Relaxed surfaces of Pd5Lu6Fe4 (Cmmm)

Miller indices refer to the conventional cell with roughly a = 3.4 Å, b = 46.6 Å, c = 3.4 Å. A slab's termination, or an adsorbate's site, needn't be the most stable one. Unless it was free, the lattice is the bulk crystal's, which may come from another functional.

A (010) slab (8 Fe, 12 Lu and 10 Pd atoms, net moment 0.5 μB), relaxed in r2SCAN with the first 23 atoms held:
30
Lattice="3.4166 0 0 0 3.4098 0 0 0 60.9648" pbc="T T F"
Pd 0 0 12.745
Lu 1.708 1.705 14.444
Pd 0 0 16.151
Lu 1.708 1.705 17.859
Pd 0 0 19.557
Lu 1.708 1.705 21.278
Pd 0 0 22.935
Lu 1.708 1.705 24.682
Fe 0 1.705 27.101
Fe 1.708 0 27.278
Fe 0 0 29.096
Fe 1.708 1.705 29.273
Lu 0 1.705 31.692
Pd 1.708 0 33.439
Lu 0 1.705 35.096
Pd 1.708 0 36.817
Lu 0 1.705 38.516
Pd 1.708 0 40.223
Lu 0 1.705 41.931
Pd 1.708 0 43.629
Lu 0 1.705 45.35
Pd 1.708 0 47.007
Lu 0 1.705 48.754
Lu 1.708 1.705 7.661
Pd 0 0 9.17
Lu 1.708 1.705 11.023
Fe 1.708 1.705 51.228
Fe 0 0 51.349
Fe 1.708 0 53.253
Fe 0 1.705 53.272

A (010) slab (8 Fe, 12 Lu and 10 Pd atoms, net moment 0.2 μB), relaxed in r2SCAN with the first 24 atoms held:
30
Lattice="3.4166 0 0 0 3.4098 0 0 0 61.6364" pbc="T T F"
Lu 1.708 1.705 12.696
Pd 0 0 14.404
Lu 1.708 1.705 16.111
Pd 0 0 17.81
Lu 1.708 1.705 19.531
Pd 0 0 21.188
Lu 1.708 1.705 22.935
Fe 0 1.705 25.354
Fe 1.708 0 25.531
Fe 0 0 27.349
Fe 1.708 1.705 27.526
Lu 0 1.705 29.945
Pd 1.708 0 31.692
Lu 0 1.705 33.349
Pd 1.708 0 35.07
Lu 0 1.705 36.768
Pd 1.708 0 38.476
Lu 0 1.705 40.183
Pd 1.708 0 41.882
Lu 0 1.705 43.603
Pd 1.708 0 45.26
Lu 0 1.705 47.007
Fe 1.708 1.705 49.426
Fe 0 0 49.603
Pd 0 0 7.837
Lu 1.708 1.705 9.244
Pd 0 0 11.013
Fe 1.708 0 51.476
Fe 0 1.705 51.575
Lu 1.708 1.705 53.812
